Relaxed structures: Fm-3m TiC(100) on Pm-3m CoAl(110)

6 cells of TiC(100) on 5 of CoAl(110), with [01-3] along [1-1-2]; the film is strained by +2.9% and −2.9% in the plane and +0.2% along its normal. The learned potential PET-MAD placed the film on the substrate, for up to three pairs of terminations. DFT then relaxed up to 6 Å on each side of the interface, with the rest of the substrate held and the rest of the film rigid, and the same atoms of each slab alone.

The interface (30 Al, 36 C, 30 Co and 36 Ti atoms), relaxed in r2SCAN+rVV10:
132
Lattice="-5.633 3.9832 0 -2.8165 -7.9663 0 0 0 36" pbc="T T F"
Al -7.041 -3.979 6.546
Al -4.224 -3.979 6.546
Al -1.408 -3.979 6.546
Al -4.224 0.005 6.546
Al -1.408 0.005 6.546
Co -5.632 -5.972 6.704
Co -2.816 -5.972 6.704
Co -5.632 -1.989 6.704
Co -2.816 -1.989 6.704
Co -5.632 1.994 6.704
Al -4.225 -5.975 8.595
Co -5.633 -3.984 8.642
Co -2.816 -3.984 8.642
Al -7.041 -1.992 8.595
Al -4.225 -1.992 8.595
Al -1.408 -1.992 8.595
Co -5.633 -0.001 8.642
Co -2.816 -0.001 8.642
Co 0 -0.001 8.642
Al -4.225 1.991 8.595
Co -2.816 -5.975 10.599
Al -7.042 -3.983 10.589
Al -4.225 -3.983 10.589
Al -1.409 -3.983 10.589
Co -5.633 -1.992 10.599
Co -2.816 -1.992 10.599
Al -4.225 0 10.589
Al -1.409 0 10.589
Co -5.633 1.991 10.599
Co -2.816 1.991 10.599
Al -4.234 -5.981 12.583
Co -5.637 -3.99 12.597
Co -2.817 -3.983 12.584
Al -7.044 -1.997 12.561
Al -4.222 -1.986 12.56
Al -1.398 -1.984 12.582
Co -5.629 0.007 12.596
Co -2.819 0.003 12.606
Al -4.225 1.992 12.594
Co -5.63 3.981 12.606
Co -2.804 -5.99 14.544
Co -5.632 -1.991 14.51
Co -2.829 -1.976 14.543
Al -7.021 -4.017 14.629
Al -4.2 -3.986 14.558
Al -1.433 -3.98 14.554
Al -4.244 0.034 14.627
Al -1.408 0 14.615
Co -5.625 2.008 14.62
Co -2.824 1.977 14.621
Al -6.97 -2.122 16.438
Al -4.293 -1.859 16.44
Al -4.152 -5.976 16.491
Al -1.483 -1.99 16.49
Co -2.811 -3.987 16.641
Co -5.379 -3.936 16.628
Co -5.883 -0.04 16.617
Co -2.828 -7.933 16.692
Co -2.805 -0.032 16.687
Al -4.225 1.99 16.747
C -4.218 -4.704 18.2
C -1.417 -3.279 18.191
C -5.631 -2.006 18.37
C -2.816 -7.334 18.685
C -2.818 -0.652 18.68
Ti -2.131 -5.321 18.783
Ti -6.437 -4.007 18.818
Ti -3.506 -2.666 18.784
Ti -4.829 0.003 18.814
C -4.225 1.982 18.811
Ti -0.681 -1.329 18.877
Ti -2.136 1.309 18.876
Ti -2.825 -7.299 20.927
C -2.112 -5.306 20.852
C -6.332 -3.981 20.887
C -3.521 -2.68 20.852
Ti -5.634 -2.002 20.942
C -0.715 -1.349 20.907
Ti -2.81 -0.688 20.927
C -4.935 -0.022 20.885
C -2.103 1.329 20.908
Ti -4.225 1.981 20.944
Ti -4.228 -4.643 20.987
Ti -1.407 -3.344 20.988
C -2.814 -7.311 23.05
C -4.223 -4.656 23.04
C -1.412 -3.33 23.04
C -5.634 -2.001 23.037
C -2.821 -0.675 23.049
Ti -2.114 -5.326 23.084
Ti -6.348 -3.991 23.077
Ti -3.521 -2.661 23.084
Ti -0.699 -1.332 23.083
Ti -4.919 -0.013 23.077
Ti -2.118 1.312 23.083
C -4.226 1.982 23.067
Ti -2.819 -7.311 25.22
C -2.111 -5.323 25.229
Ti -4.227 -4.656 25.22
C -6.336 -3.995 25.229
Ti -1.41 -3.328 25.22
C -3.519 -2.667 25.229
Ti -5.635 -2 25.22
C -0.703 -1.339 25.229
Ti -2.819 -0.672 25.22
C -4.928 -0.012 25.229
C -2.111 1.316 25.229
Ti -4.227 1.983 25.22
C -2.818 -7.313 27.383
Ti -2.114 -5.321 27.365
C -4.226 -4.658 27.383
Ti -6.338 -3.993 27.365
C -1.41 -3.33 27.383
Ti -3.522 -2.665 27.365
C -5.634 -2.002 27.383
Ti -0.705 -1.338 27.365
C -2.818 -0.674 27.383
Ti -4.93 -0.01 27.365
Ti -2.114 1.318 27.365
C -4.226 1.981 27.383
Ti -2.817 -7.313 29.456
Ti -4.226 -4.658 29.456
Ti -1.409 -3.33 29.456
Ti -5.634 -2.002 29.456
Ti -2.817 -0.675 29.456
Ti -4.226 1.981 29.456
C -2.114 -5.321 29.557
C -6.338 -3.993 29.557
C -3.522 -2.665 29.557
C -0.705 -1.338 29.557
C -4.93 -0.01 29.557
C -2.114 1.318 29.557

The strained slab of Fm-3m TiC(100) alone (36 C and 36 Ti atoms), relaxed in r2SCAN+rVV10:
72
Lattice="-5.633 3.9832 0 -2.8165 -7.9663 0 0 0 24" pbc="T T F"
C -2.814 -7.317 6.58
C -4.222 -4.661 6.58
C -1.406 -3.333 6.58
C -5.631 -2.006 6.58
C -2.814 -0.678 6.58
C -4.222 1.977 6.58
Ti -2.109 -5.326 6.677
Ti -6.333 -3.998 6.677
Ti -3.517 -2.67 6.677
Ti -0.701 -1.342 6.677
Ti -4.925 -0.015 6.677
Ti -2.108 1.313 6.677
Ti -2.813 -7.317 8.78
C -2.109 -5.326 8.75
Ti -4.222 -4.661 8.78
C -6.334 -3.998 8.75
Ti -1.405 -3.334 8.78
C -3.517 -2.67 8.75
Ti -5.63 -2.006 8.78
C -0.701 -1.342 8.75
Ti -2.813 -0.678 8.78
C -4.926 -0.015 8.75
C -2.109 1.313 8.75
Ti -4.222 1.977 8.779
C -2.813 -7.317 10.912
Ti -2.109 -5.326 10.926
C -4.222 -4.662 10.912
Ti -6.334 -3.998 10.926
C -1.405 -3.334 10.912
Ti -3.517 -2.67 10.926
C -5.63 -2.006 10.912
Ti -0.701 -1.343 10.926
C -2.813 -0.679 10.912
Ti -4.925 -0.015 10.926
Ti -2.109 1.313 10.925
C -4.222 1.977 10.912
Ti -2.815 -7.316 13.079
C -2.107 -5.327 13.088
Ti -4.223 -4.66 13.079
C -6.332 -4 13.088
Ti -1.406 -3.333 13.079
C -3.515 -2.672 13.088
Ti -5.631 -2.005 13.079
C -0.699 -1.344 13.088
Ti -2.815 -0.677 13.079
C -4.923 -0.016 13.088
C -2.107 1.311 13.088
Ti -4.223 1.978 13.079
C -2.814 -7.318 15.241
Ti -2.109 -5.326 15.224
C -4.222 -4.662 15.241
Ti -6.334 -3.998 15.224
C -1.405 -3.335 15.241
Ti -3.518 -2.67 15.224
C -5.63 -2.007 15.241
Ti -0.701 -1.342 15.224
C -2.813 -0.679 15.241
Ti -4.926 -0.015 15.224
Ti -2.109 1.313 15.224
C -4.222 1.976 15.241
Ti -2.813 -7.318 17.315
Ti -4.221 -4.662 17.315
Ti -1.405 -3.335 17.315
Ti -5.63 -2.007 17.315
Ti -2.813 -0.679 17.315
Ti -4.221 1.976 17.315
C -2.109 -5.326 17.416
C -6.334 -3.998 17.416
C -3.518 -2.67 17.416
C -0.701 -1.343 17.416
C -4.926 -0.015 17.416
C -2.109 1.313 17.416
